Relaxed structures from a DFT study of S at the Σ5 (001) twist grain boundary in fcc Ir

They can include metastable forms and reference structures, such as a clean host or a free molecule. Learned potentials proposed many of the starting structures, and made any amorphous part.

A slab (Ir139S), relaxed in r2SCAN with the first 20 atoms held:
140
Lattice="6.0794 6.0794 0 -6.0794 6.0794 0 0 0 38.07" pbc="T T F"
Ir -0.622 1.843 17.868
Ir -3.026 3.053 17.868
Ir 3.053 3.053 17.868
Ir 0.588 4.247 17.868
Ir -1.816 5.457 17.868
Ir 4.263 5.458 17.868
Ir -0.622 7.922 17.868
Ir 0.588 10.327 17.868
Ir -4.258 6.689 18.172
Ir 1.821 6.69 18.172
Ir -1.219 3.65 19.899
Ir -1.219 9.73 19.899
Ir 0.013 1.208 20.204
Ir 2.418 2.418 20.204
Ir -4.856 4.882 20.204
Ir 1.223 4.883 20.204
Ir -2.451 6.092 20.204
Ir 3.628 6.093 20.204
Ir 0.013 7.287 20.204
Ir 2.418 8.497 20.204
Ir -0.661 1.843 6.518
Ir -3.061 3.068 6.52
Ir 3.049 3.099 6.514
Ir 0.62 4.236 6.52
Ir -1.78 5.461 6.518
Ir 4.276 5.497 6.518
Ir 1.819 6.692 6.523
Ir -0.637 7.886 6.518
Ir 0.59 10.284 6.515
Ir 1.231 2.395 8.28
Ir -1.221 3.652 8.334
Ir -3.672 4.909 8.28
Ir 2.428 4.863 8.336
Ir -6.041 6.099 8.278
Ir -0.01 6.086 8.338
Ir -2.48 7.284 8.278
Ir 3.648 7.298 8.338
Ir 1.21 8.52 8.336
Ir -1.221 9.731 8.329
Ir -0.602 1.829 10.247
Ir -1.839 5.475 10.247
Ir -4.26 6.691 10.234
Ir 1.819 6.691 10.246
Ir -3.043 9.113 10.247
Ir 0.602 10.349 10.247
Ir -3.045 3.045 10.254
Ir 0.604 4.258 10.254
Ir 4.254 5.475 10.255
Ir -0.616 7.908 10.255
Ir 1.207 2.433 12.18
Ir -1.22 3.651 12.169
Ir -3.648 4.869 12.18
Ir 2.447 4.871 12.174
Ir 0 6.063 12.174
Ir 6.078 6.079 12.179
Ir -2.439 7.304 12.179
Ir 3.639 7.319 12.174
Ir 1.192 8.511 12.174
Ir -1.22 9.731 12.17
Ir -0.614 1.821 14.095
Ir 3.029 3.047 14.096
Ir 0.62 4.255 14.096
Ir -1.825 5.481 14.095
Ir 4.254 5.488 14.096
Ir -4.26 6.691 14.101
Ir 1.82 6.691 14.097
Ir -0.614 7.893 14.096
Ir 3.02 9.126 14.095
Ir 0.611 10.334 14.096
Ir 1.214 2.424 16.034
Ir -1.219 3.65 15.998
Ir -3.652 4.877 16.034
Ir 2.429 4.879 16.035
Ir -6.072 6.083 16.035
Ir 0.008 6.081 16.034
Ir -2.446 7.297 16.035
Ir 3.632 7.299 16.034
Ir 1.212 8.502 16.035
Ir -1.219 9.73 15.998
Ir -1.825 1.838 22.035
Ir 0.594 3.042 22.036
Ir -3.034 4.258 22.037
Ir 3.046 4.258 22.035
Ir -0.613 5.461 22.035
Ir -1.826 7.915 22.036
Ir 0.594 9.121 22.038
Ir -0.615 11.542 22.035
Ir -4.259 6.689 22.076
Ir 1.822 6.689 22.078
Ir -0.015 1.214 23.975
Ir 2.425 2.444 23.974
Ir -1.22 3.649 23.97
Ir 1.214 4.856 23.975
Ir -2.425 6.084 23.982
Ir 3.654 6.084 23.982
Ir -0.015 7.294 23.975
Ir 2.426 8.522 23.975
Ir -1.22 9.73 23.97
Ir 1.215 10.935 23.975
Ir 0.603 3.034 25.892
Ir -3.043 4.264 25.891
Ir 3.037 4.262 25.894
Ir -0.604 5.472 25.894
Ir -4.261 6.688 25.903
Ir 1.819 6.689 25.9
Ir -1.835 7.906 25.892
Ir 4.243 7.909 25.895
Ir 0.602 9.113 25.89
Ir -0.604 11.551 25.892
Ir 0.007 1.212 27.819
Ir 2.434 2.444 27.819
Ir -1.226 3.638 27.814
Ir 1.2 4.87 27.819
Ir -2.436 6.08 27.832
Ir 3.643 6.081 27.831
Ir -0.007 7.298 27.824
Ir 2.427 8.511 27.824
Ir -1.219 9.73 27.818
Ir 1.213 10.942 27.823
Ir 0.603 3.042 29.749
Ir 0.603 9.122 29.728
Ir -3.042 4.252 29.761
Ir 3.039 4.254 29.763
Ir -0.613 5.475 29.763
Ir 5.467 5.474 29.762
Ir -4.261 6.685 29.765
Ir 1.817 6.686 29.764
Ir -1.828 7.907 29.761
Ir 4.25 7.905 29.763
Ir -0.004 1.231 31.574
Ir 2.411 2.431 31.575
Ir -1.205 3.649 31.576
Ir 1.212 4.849 31.574
Ir -4.857 4.882 31.623
Ir -2.437 6.081 31.573
Ir 3.642 6.081 31.574
Ir -0.014 7.278 31.623
Ir 2.445 8.503 31.621
Ir -1.239 9.738 31.624
S 0.601 9.119 33.021
